Hexagonal Y2PTe from first principles

The starting structure is a guess, made by putting other elements into another crystal's structure, and relaxing or resizing it with learned potentials.

How was it computed?
We optimised the atoms and lattice with plane-wave r2SCAN in our DFT code, keeping the symmetry. For comparison we relaxed it with PBEsol (our DFT code) and the machine-learned potential PET-OMat-S.

Computing times, on virtual CPUs of a shared AMD EPYC server
Method | k-points | One run
r2SCAN (our DFT code) | 11×11×3 | 35 s on 1 CPU
r2SCAN (VASP) | 11×11×3 | not given
PBEsol (our DFT code) | 11×11×3 | 27 s on 1 CPU
r2SCAN+SOC (our DFT code) | 11×11×3 | 38 s on 2 CPUs
MS-B86bl (VASP) | 11×11×3 | not given
HSE06 (our DFT code) | 10×10×3 | 34 s on 8 CPUs
PET-OMat-S | n/a | under 1 s on 1 CPU
One run is the wall time to compute the 8-atom cell from scratch, at fixed geometry with those k-points, plus any analysis of its bands, orbitals and charges, which differs between methods.

The formation energy's elemental references include orthorhombic P. The density of states is a broadened average over interpolated bands, and can be 20% or more from the value at the Fermi level itself.

Where are the atoms?
The crystal is hexagonal (P63/mmc). Its primitive cell in extended XYZ format, in Å:
8
Lattice="4.1147 0 0 -2.0574 3.5635 0 0 0 14.1848" pbc="T T T"
P 0 0 0
P 0 0 7.092
Y 0 2.376 8.579
Y 2.057 1.188 5.605
Y 2.057 1.188 1.487
Y 0 2.376 12.698
Te 0 2.376 3.546
Te 2.057 1.188 10.639

What does the calculation predict?
Formation energy (eV/atom): r2SCAN gives −1.838, PBEsol gives −1.654, PET-OMat-S gives −1.617
Volume per atom (Å³): r2SCAN gives 26.00, PBEsol gives 24.96, PET-OMat-S gives 25.91
Bulk modulus (GPa): PBEsol gives 80, PET-OMat-S gives 71
Density of states at E_F (states/eV per atom): r2SCAN gives 0.43, PBEsol gives 0.43
Shear modulus (GPa): PBEsol gives 52, PET-OMat-S gives 45
Debye temperature from elasticity (K): PBEsol gives 344, PET-OMat-S gives 324
Highest phonon at Γ (cm⁻¹): PBEsol gives 306, PET-OMat-S gives 291

It has no band gap in r2SCAN, and the states at the Fermi level are mainly Y d. It has none in HSE06 either.

What is known of its stability?
At 0 K, PBEsol finds no imaginary vibration at the zone centre.